Relaxed structures: In0.5625Ga0.4375As/In0.3125Al0.25Ga0.4375As on In0.625Al0.375As(001)

Each layer is strained to the substrate's lattice, and an alloy is one quasirandom cell.

Bulk In0.3125Al0.25Ga0.4375As, strained in its (001) plane (4 Al, 16 As, 7 Ga and 5 In atoms), relaxed in r2SCAN+rVV10:
32
Lattice="8.3835 0 0 0 8.3835 0 0 0 11.3028" pbc="T T T"
In 4.216 4.203 0.629
Al 8.365 4.206 0.639
Ga 4.213 8.362 0.618
Ga 8.367 8.364 0.634
As 2.101 8.381 1.948
As 1.991 4.19 2.004
As 6.288 8.291 2.038
As 6.398 4.289 2.096
In 2.058 2.088 3.533
In 6.321 2.092 3.533
In 2.065 6.293 3.533
Ga 6.325 6.291 3.534
As 4.29 6.192 4.945
As 4.189 2.199 5.035
As 8.381 2.087 5.147
As 8.291 6.298 5.056
Al 4.209 4.215 6.428
Al 8.368 4.21 6.443
In 4.202 8.364 6.424
Ga 8.363 8.364 6.439
As 2.097 4.207 7.795
As 6.287 4.194 7.816
As 6.386 0 7.871
As 1.989 8.375 7.851
Al 2.062 2.096 9.183
Ga 6.32 2.095 9.188
Ga 2.06 6.293 9.18
Ga 6.321 6.291 9.183
As 4.202 1.999 10.485
As 4.193 6.377 10.465
As 8.37 2.107 10.596
As 8.382 6.274 10.576

A superlattice of the two layers (5 Al, 48 As, 21 Ga and 22 In atoms), relaxed in r2SCAN:
96
Lattice="8.3835 0 0 0 8.3835 0 0 0 34.5357" pbc="T T T"
Ga 4.238 4.234 0.799
In 8.347 4.235 0.786
In 4.236 8.345 0.858
In 8.337 8.338 0.905
As 2.191 4.305 2.185
As 6.201 4.197 2.306
As 2.107 8.273 2.379
As 6.273 0.003 2.503
In 2.113 2.158 3.72
Ga 6.265 2.162 3.748
Ga 2.119 6.223 3.718
Ga 6.268 6.229 3.738
As 0.003 6.179 5.058
As 4.191 6.191 5.09
As 4.292 2.195 5.193
As 8.28 2.202 5.16
Ga 4.223 4.228 6.563
Ga 8.351 4.226 6.556
In 8.343 8.348 6.58
In 4.225 8.351 6.584
As 2.098 4.199 7.854
As 6.284 4.298 7.966
As 2.102 0.011 8.076
As 6.273 8.282 8.189
In 2.123 2.178 9.525
In 6.267 2.167 9.529
In 2.121 6.223 9.519
Ga 6.269 6.22 9.518
As 8.279 6.239 10.913
As 0.005 2.133 11.034
As 4.302 6.162 11.015
As 4.194 2.225 11.134
In 8.343 8.34 12.461
In 4.23 8.351 12.493
Ga 4.231 4.231 12.564
In 8.35 4.228 12.572
As 2.196 4.301 13.976
As 2.079 8.279 13.972
As 6.303 0.003 14.083
As 6.193 4.193 14.084
In 2.096 2.087 15.421
Ga 6.281 2.083 15.434
Ga 2.1 6.304 15.407
Ga 6.281 6.304 15.419
As 4.191 6.383 16.75
As 8.381 6.28 16.775
As 4.296 1.994 16.862
As 8.273 2.101 16.887
In 4.23 4.227 18.24
Al 8.345 4.226 18.181
Ga 4.229 8.341 18.229
Ga 8.35 8.344 18.191
As 2.088 8.378 19.507
As 1.971 4.191 19.553
As 6.301 8.268 19.634
As 6.415 4.307 19.684
In 2.047 2.088 21.086
In 6.329 2.091 21.093
In 2.056 6.29 21.093
Ga 6.334 6.288 21.132
As 4.281 6.189 22.511
As 4.186 2.199 22.583
As 8.301 6.295 22.636
As 8.382 2.085 22.711
Al 4.205 4.209 23.986
Al 8.371 4.203 24.005
In 4.198 8.367 23.98
Ga 8.365 8.365 24.004
As 6.385 0 25.427
As 2.095 4.202 25.35
As 6.289 4.191 25.367
As 1.988 8.376 25.411
Al 2.058 2.096 26.733
Ga 6.325 2.096 26.74
Ga 2.056 6.288 26.73
Ga 6.325 6.286 26.735
As 4.199 2.001 28.014
As 4.191 6.37 28
As -0.001 6.267 28.138
As 8.373 2.11 28.153
Ga 4.208 8.364 29.433
In 4.209 4.196 29.462
Al 8.368 4.2 29.514
Ga 8.369 8.366 29.49
As 2.123 -0.001 30.785
As 2.009 4.185 30.871
As 6.374 4.272 30.94
As 6.261 8.299 30.858
Ga 6.283 6.298 32.336
In 2.111 2.074 32.391
In 6.28 2.077 32.385
In 2.11 6.304 32.38
As 4.314 6.212 33.837
As 8.268 6.333 33.771
As 0.002 2.052 33.91
As 4.198 2.178 33.973
